Relaxed structures from a DFT study of Ta(CH3O)2(NH) adsorbed on N-terminated ε-TaN(10-11)

They can include metastable forms and reference structures, such as a clean host or a free molecule. Learned potentials proposed many of the starting structures, and made any amorphous part.

A slab (C2H7N49O2Ta49), relaxed in rev-vdW-DF2 with the first 56 atoms held:
109
Lattice="10.7408 0 0 0 10.4199 0 0 0 27.5" pbc="T T F"
N 3.712 1.023 6
N 9.083 3.628 6
N 3.712 6.233 6
N 9.083 8.838 6
Ta 5.541 0 6.553
Ta 0.17 2.605 6.553
Ta 5.541 5.21 6.553
Ta 0.17 7.815 6.553
Ta 2.224 0 6.961
N 7.594 0.559 6.961
Ta 7.594 2.605 6.961
N 2.224 3.164 6.961
Ta 2.224 5.21 6.961
N 7.594 5.769 6.961
Ta 7.594 7.815 6.961
N 2.224 8.374 6.961
Ta 9.648 0 7.369
Ta 4.277 2.605 7.369
Ta 9.648 5.21 7.369
Ta 4.277 7.815 7.369
N 0.735 1.023 7.922
N 6.106 3.628 7.922
N 0.735 6.233 7.922
N 6.106 8.838 7.922
N 5.292 1.023 8.447
N 10.662 3.628 8.447
N 5.292 6.233 8.447
N 10.662 8.838 8.447
Ta 7.12 0 9
Ta 1.75 2.605 9
Ta 7.12 5.21 9
Ta 1.75 7.815 9
Ta 3.803 0 9.408
N 9.174 0.559 9.408
Ta 9.174 2.605 9.408
N 3.803 3.164 9.408
Ta 3.803 5.21 9.408
N 9.174 5.769 9.408
Ta 9.174 7.815 9.408
N 3.803 8.374 9.408
Ta 0.486 0 9.816
Ta 5.857 2.605 9.816
Ta 0.486 5.21 9.816
Ta 5.857 7.815 9.816
N 2.315 1.023 10.369
N 7.685 3.628 10.369
N 2.315 6.233 10.369
N 7.685 8.838 10.369
N 6.872 1.023 10.894
N 1.501 3.628 10.894
N 6.872 6.233 10.894
N 1.501 8.838 10.894
Ta 8.7 0 11.447
Ta 3.33 2.605 11.447
Ta 8.7 5.21 11.447
Ta 3.33 7.815 11.447
N 0.008 0.552 11.848
N 5.377 3.168 11.849
Ta 0.03 7.788 11.85
Ta 0.009 2.595 11.859
Ta 5.388 5.204 11.854
N 0.019 5.748 11.865
N 5.388 8.37 11.853
Ta 5.397 10.411 11.859
Ta 7.432 2.595 12.28
Ta 2.078 5.216 12.276
Ta 7.451 7.819 12.261
Ta 2.059 10.413 12.262
N 3.889 1.011 12.786
N 9.254 3.618 12.823
N 3.906 6.232 12.805
N 9.293 8.83 12.786
N 8.433 0.997 13.349
N 8.43 6.221 13.313
N 3.053 8.825 13.331
N 3.014 3.601 13.368
Ta 4.887 2.596 13.881
Ta 10.357 5.201 13.943
Ta 4.978 7.834 13.929
Ta 10.35 10.412 13.924
N 1.628 0.546 14.338
Ta 1.458 2.564 14.256
N 6.917 3.217 14.318
Ta 6.897 5.259 14.257
N 1.648 5.799 14.332
Ta 1.516 7.812 14.276
N 7.037 8.397 14.321
Ta 6.91 10.401 14.283
Ta 3.715 0.014 14.589
Ta 9.11 7.841 14.596
Ta 9.039 2.58 14.715
Ta 3.731 5.251 14.655
N 5.425 6.239 15.13
N 0.02 3.566 15.159
N 0.014 8.776 15.169
N 5.392 0.989 15.29
N 4.648 3.623 15.819
Ta 6.357 2.444 16.284
H 3.893 3.212 16.398
O 8.366 2.853 16.683
H 8.551 4.801 17.419
H 9.937 3.709 17.715
C 8.842 3.771 17.684
O 5.977 1.973 18.079
H 8.408 3.488 18.655
H 4.913 0.47 19
C 5.423 1.417 19.241
H 4.692 2.114 19.684
H 6.213 1.216 19.982

A slab (C2H7N49O2Ta49), relaxed in rev-vdW-DF2 with the first 56 atoms held:
109
Lattice="10.7408 0 0 0 10.4199 0 0 0 27.5" pbc="T T F"
N 3.712 1.023 6
N 9.083 3.628 6
N 3.712 6.233 6
N 9.083 8.838 6
Ta 5.541 0 6.553
Ta 0.17 2.605 6.553
Ta 5.541 5.21 6.553
Ta 0.17 7.815 6.553
Ta 2.224 0 6.961
N 7.594 0.559 6.961
Ta 7.594 2.605 6.961
N 2.224 3.164 6.961
Ta 2.224 5.21 6.961
N 7.594 5.769 6.961
Ta 7.594 7.815 6.961
N 2.224 8.374 6.961
Ta 9.648 0 7.369
Ta 4.277 2.605 7.369
Ta 9.648 5.21 7.369
Ta 4.277 7.815 7.369
N 0.735 1.023 7.922
N 6.106 3.628 7.922
N 0.735 6.233 7.922
N 6.106 8.838 7.922
N 5.292 1.023 8.447
N 10.662 3.628 8.447
N 5.292 6.233 8.447
N 10.662 8.838 8.447
Ta 7.12 0 9
Ta 1.75 2.605 9
Ta 7.12 5.21 9
Ta 1.75 7.815 9
Ta 3.803 0 9.408
N 9.174 0.559 9.408
Ta 9.174 2.605 9.408
N 3.803 3.164 9.408
Ta 3.803 5.21 9.408
N 9.174 5.769 9.408
Ta 9.174 7.815 9.408
N 3.803 8.374 9.408
Ta 0.486 0 9.816
Ta 5.857 2.605 9.816
Ta 0.486 5.21 9.816
Ta 5.857 7.815 9.816
N 2.315 1.023 10.369
N 7.685 3.628 10.369
N 2.315 6.233 10.369
N 7.685 8.838 10.369
N 6.872 1.023 10.894
N 1.501 3.628 10.894
N 6.872 6.233 10.894
N 1.501 8.838 10.894
Ta 8.7 0 11.447
Ta 3.33 2.605 11.447
Ta 8.7 5.21 11.447
Ta 3.33 7.815 11.447
N 0.02 5.783 11.81
Ta 5.387 10.413 11.847
N 0.011 0.548 11.869
Ta 0.023 2.589 11.861
N 5.381 3.166 11.856
Ta 5.391 5.205 11.851
Ta 0.011 7.816 11.862
N 5.386 8.371 11.863
Ta 7.438 2.606 12.27
Ta 2.078 5.201 12.258
Ta 7.442 7.824 12.275
Ta 2.062 10.418 12.267
N 3.897 1.022 12.79
N 9.278 3.615 12.805
N 3.914 6.235 12.795
N 9.255 8.842 12.821
N 3.028 3.587 13.346
N 8.435 6.199 13.318
N 3.039 8.819 13.335
N 8.417 1.006 13.361
Ta 10.363 5.207 13.85
Ta 4.952 2.635 13.927
Ta 10.339 10.395 13.95
Ta 4.979 7.838 13.951
Ta 6.847 0.016 14.263
N 1.616 0.592 14.324
Ta 1.467 2.607 14.298
N 6.97 3.207 14.293
N 1.65 5.792 14.296
Ta 1.496 7.802 14.261
N 6.98 8.439 14.293
Ta 6.928 5.226 14.372
Ta 3.714 0.044 14.596
Ta 3.746 5.242 14.597
Ta 9.016 2.625 14.661
Ta 9.053 7.708 14.673
N 5.357 0.996 15.166
N 5.343 6.211 15.191
N 10.726 8.73 15.169
N 0.013 3.668 15.287
N 8.104 6.311 16.066
Ta 9.569 4.96 16.477
O 8.63 3.141 16.705
H 7.465 6.699 16.778
H 6.566 2.926 16.961
C 7.501 2.795 17.526
H 1.166 7.532 17.521
O 0.049 5.797 17.635
H 2.106 6.002 17.565
H 7.6 1.74 17.821
C 1.217 6.523 17.96
H 7.496 3.436 18.423
H 1.305 6.601 19.055

A slab (C2H7N49O2Ta49), relaxed in rev-vdW-DF2 with the first 56 atoms held:
109
Lattice="10.7408 0 0 0 10.4199 0 0 0 27.5" pbc="T T F"
N 3.712 1.023 6
N 9.083 3.628 6
N 3.712 6.233 6
N 9.083 8.838 6
Ta 5.541 0 6.553
Ta 0.17 2.605 6.553
Ta 5.541 5.21 6.553
Ta 0.17 7.815 6.553
Ta 2.224 0 6.961
N 7.594 0.559 6.961
Ta 7.594 2.605 6.961
N 2.224 3.164 6.961
Ta 2.224 5.21 6.961
N 7.594 5.769 6.961
Ta 7.594 7.815 6.961
N 2.224 8.374 6.961
Ta 9.648 0 7.369
Ta 4.277 2.605 7.369
Ta 9.648 5.21 7.369
Ta 4.277 7.815 7.369
N 0.735 1.023 7.922
N 6.106 3.628 7.922
N 0.735 6.233 7.922
N 6.106 8.838 7.922
N 5.292 1.023 8.447
N 10.662 3.628 8.447
N 5.292 6.233 8.447
N 10.662 8.838 8.447
Ta 7.12 0 9
Ta 1.75 2.605 9
Ta 7.12 5.21 9
Ta 1.75 7.815 9
Ta 3.803 0 9.408
N 9.174 0.559 9.408
Ta 9.174 2.605 9.408
N 3.803 3.164 9.408
Ta 3.803 5.21 9.408
N 9.174 5.769 9.408
Ta 9.174 7.815 9.408
N 3.803 8.374 9.408
Ta 0.486 0 9.816
Ta 5.857 2.605 9.816
Ta 0.486 5.21 9.816
Ta 5.857 7.815 9.816
N 2.315 1.023 10.369
N 7.685 3.628 10.369
N 2.315 6.233 10.369
N 7.685 8.838 10.369
N 6.872 1.023 10.894
N 1.501 3.628 10.894
N 6.872 6.233 10.894
N 1.501 8.838 10.894
Ta 8.7 0 11.447
Ta 3.33 2.605 11.447
Ta 8.7 5.21 11.447
Ta 3.33 7.815 11.447
N 5.391 3.178 11.81
Ta 0.016 7.808 11.847
N 0.01 0.561 11.856
Ta 0.02 2.6 11.851
Ta 5.381 5.211 11.862
N 0.016 5.766 11.863
N 5.381 8.363 11.869
Ta 5.394 10.404 11.861
Ta 2.067 0.001 12.27
Ta 7.448 2.596 12.258
Ta 2.072 5.22 12.275
Ta 7.433 7.813 12.267
N 3.908 1.01 12.805
N 9.284 3.63 12.795
N 3.885 6.237 12.821
N 9.268 8.836 12.79
N 8.398 0.982 13.346
N 3.065 3.594 13.318
N 8.409 6.214 13.335
N 3.047 8.821 13.361
Ta 4.993 2.602 13.85
Ta 10.323 0.031 13.927
Ta 4.969 7.79 13.95
Ta 10.35 5.233 13.951
Ta 6.837 0.002 14.298
N 1.6 0.602 14.293
N 7.021 3.188 14.296
Ta 6.866 5.197 14.261
N 1.609 5.834 14.293
Ta 1.477 7.83 14.263
N 6.986 8.407 14.324
Ta 1.557 2.621 14.372
Ta 9.116 2.637 14.597
Ta 9.084 7.859 14.596
Ta 3.646 0.02 14.661
Ta 3.683 5.103 14.673
N 10.713 3.606 15.191
N 5.356 6.125 15.169
N 10.728 8.811 15.166
N 5.383 1.064 15.287
N 2.733 3.706 16.065
Ta 4.199 2.356 16.478
O 3.259 0.537 16.705
H 2.095 4.094 16.778
H 1.196 0.321 16.961
C 2.131 0.19 17.526
H 6.508 4.947 17.538
O 5.414 3.197 17.639
H 7.468 3.429 17.576
H 2.231 9.556 17.823
C 6.571 3.936 17.972
H 2.125 0.833 18.422
H 6.655 4.008 19.067

A slab (C2H7N49O2Ta49), relaxed in rev-vdW-DF2 with the first 56 atoms held:
109
Lattice="10.7408 0 0 0 10.4199 0 0 0 27.5" pbc="T T F"
N 3.712 1.023 6
N 9.083 3.628 6
N 3.712 6.233 6
N 9.083 8.838 6
Ta 5.541 0 6.553
Ta 0.17 2.605 6.553
Ta 5.541 5.21 6.553
Ta 0.17 7.815 6.553
Ta 2.224 0 6.961
N 7.594 0.559 6.961
Ta 7.594 2.605 6.961
N 2.224 3.164 6.961
Ta 2.224 5.21 6.961
N 7.594 5.769 6.961
Ta 7.594 7.815 6.961
N 2.224 8.374 6.961
Ta 9.648 0 7.369
Ta 4.277 2.605 7.369
Ta 9.648 5.21 7.369
Ta 4.277 7.815 7.369
N 0.735 1.023 7.922
N 6.106 3.628 7.922
N 0.735 6.233 7.922
N 6.106 8.838 7.922
N 5.292 1.023 8.447
N 10.662 3.628 8.447
N 5.292 6.233 8.447
N 10.662 8.838 8.447
Ta 7.12 0 9
Ta 1.75 2.605 9
Ta 7.12 5.21 9
Ta 1.75 7.815 9
Ta 3.803 0 9.408
N 9.174 0.559 9.408
Ta 9.174 2.605 9.408
N 3.803 3.164 9.408
Ta 3.803 5.21 9.408
N 9.174 5.769 9.408
Ta 9.174 7.815 9.408
N 3.803 8.374 9.408
Ta 0.486 0 9.816
Ta 5.857 2.605 9.816
Ta 0.486 5.21 9.816
Ta 5.857 7.815 9.816
N 2.315 1.023 10.369
N 7.685 3.628 10.369
N 2.315 6.233 10.369
N 7.685 8.838 10.369
N 6.872 1.023 10.894
N 1.501 3.628 10.894
N 6.872 6.233 10.894
N 1.501 8.838 10.894
Ta 8.7 0 11.447
Ta 3.33 2.605 11.447
Ta 8.7 5.21 11.447
Ta 3.33 7.815 11.447
N 0.008 0.552 11.848
N 5.377 3.168 11.849
Ta 0.03 7.788 11.85
Ta 0.009 2.595 11.859
Ta 5.388 5.204 11.854
N 0.019 5.748 11.865
N 5.388 8.37 11.853
Ta 5.397 10.411 11.859
Ta 7.432 2.595 12.28
Ta 2.078 5.216 12.276
Ta 7.451 7.819 12.261
Ta 2.059 10.413 12.262
N 3.889 1.011 12.786
N 9.254 3.618 12.823
N 3.906 6.232 12.805
N 9.293 8.83 12.786
N 8.433 0.998 13.349
N 8.43 6.221 13.313
N 3.053 8.825 13.33
N 3.014 3.601 13.368
Ta 4.887 2.596 13.881
Ta 10.357 5.201 13.943
Ta 4.978 7.835 13.929
Ta 10.35 10.413 13.924
N 1.628 0.546 14.338
Ta 1.458 2.564 14.256
N 6.917 3.217 14.317
Ta 6.897 5.259 14.257
N 1.648 5.799 14.332
Ta 1.516 7.812 14.276
N 7.037 8.397 14.321
Ta 6.91 10.401 14.283
Ta 3.715 0.014 14.589
Ta 9.11 7.841 14.596
Ta 9.039 2.58 14.715
Ta 3.731 5.251 14.655
N 5.425 6.239 15.13
N 0.02 3.566 15.159
N 0.014 8.776 15.169
N 5.392 0.989 15.29
N 4.647 3.623 15.819
Ta 6.357 2.444 16.285
H 3.893 3.213 16.398
O 8.366 2.853 16.683
H 8.55 4.802 17.418
H 9.937 3.71 17.713
C 8.841 3.772 17.683
O 5.979 1.97 18.079
H 8.408 3.489 18.654
H 4.91 0.474 19.008
C 5.446 1.407 19.248
H 4.744 2.111 19.722
H 6.254 1.179 19.962

A slab (C2H7N49O2Ta49), relaxed in rev-vdW-DF2 with the first 56 atoms held:
109
Lattice="10.7408 0 0 0 10.4199 0 0 0 27.5" pbc="T T F"
N 3.712 1.023 6
N 9.083 3.628 6
N 3.712 6.233 6
N 9.083 8.838 6
Ta 5.541 0 6.553
Ta 0.17 2.605 6.553
Ta 5.541 5.21 6.553
Ta 0.17 7.815 6.553
Ta 2.224 0 6.961
N 7.594 0.559 6.961
Ta 7.594 2.605 6.961
N 2.224 3.164 6.961
Ta 2.224 5.21 6.961
N 7.594 5.769 6.961
Ta 7.594 7.815 6.961
N 2.224 8.374 6.961
Ta 9.648 0 7.369
Ta 4.277 2.605 7.369
Ta 9.648 5.21 7.369
Ta 4.277 7.815 7.369
N 0.735 1.023 7.922
N 6.106 3.628 7.922
N 0.735 6.233 7.922
N 6.106 8.838 7.922
N 5.292 1.023 8.447
N 10.662 3.628 8.447
N 5.292 6.233 8.447
N 10.662 8.838 8.447
Ta 7.12 0 9
Ta 1.75 2.605 9
Ta 7.12 5.21 9
Ta 1.75 7.815 9
Ta 3.803 0 9.408
N 9.174 0.559 9.408
Ta 9.174 2.605 9.408
N 3.803 3.164 9.408
Ta 3.803 5.21 9.408
N 9.174 5.769 9.408
Ta 9.174 7.815 9.408
N 3.803 8.374 9.408
Ta 0.486 0 9.816
Ta 5.857 2.605 9.816
Ta 0.486 5.21 9.816
Ta 5.857 7.815 9.816
N 2.315 1.023 10.369
N 7.685 3.628 10.369
N 2.315 6.233 10.369
N 7.685 8.838 10.369
N 6.872 1.023 10.894
N 1.501 3.628 10.894
N 6.872 6.233 10.894
N 1.501 8.838 10.894
Ta 8.7 0 11.447
Ta 3.33 2.605 11.447
Ta 8.7 5.21 11.447
Ta 3.33 7.815 11.447
N 0.01 0.547 11.84
N 5.395 3.172 11.842
Ta 0.016 2.591 11.854
Ta 5.39 5.208 11.855
N 0.01 5.755 11.861
Ta 0.025 7.79 11.851
N 5.384 8.378 11.856
Ta 5.4 10.414 11.867
Ta 7.443 2.602 12.276
Ta 2.06 5.213 12.267
Ta 7.434 7.811 12.274
Ta 2.063 10.413 12.262
N 3.894 1.024 12.789
N 9.274 3.631 12.792
N 3.901 6.235 12.802
N 9.276 8.821 12.785
N 8.438 0.973 13.329
N 3.032 3.622 13.328
N 8.387 6.196 13.349
N 3.049 8.827 13.343
Ta 4.905 2.663 13.876
Ta 10.348 5.2 13.939
Ta 4.974 7.842 13.934
Ta 10.361 10.405 13.902
N 1.638 0.564 14.33
Ta 1.504 2.578 14.265
N 7.003 3.164 14.318
N 1.623 5.788 14.327
Ta 1.507 7.805 14.275
N 7.012 8.411 14.338
Ta 6.897 5.241 14.394
Ta 6.947 10.408 14.379
Ta 3.716 0.06 14.58
Ta 3.717 5.254 14.6
Ta 9.104 7.836 14.592
Ta 9.129 2.538 14.657
N 0.012 3.544 15.172
N 5.344 6.245 15.176
N 0.014 8.796 15.159
N 5.339 1.063 15.294
N 8.021 1.343 16.077
Ta 6.38 2.513 16.27
O 7.047 4.451 16.501
H 8.464 0.807 16.827
C 7.022 5.328 17.626
H 6.129 5.971 17.58
H 7.924 5.963 17.589
O 5.554 2.49 17.967
H 3.61 2.303 18.627
H 7.026 4.741 18.556
C 4.58 2.709 18.957
H 4.466 3.788 19.147
H 4.883 2.211 19.891
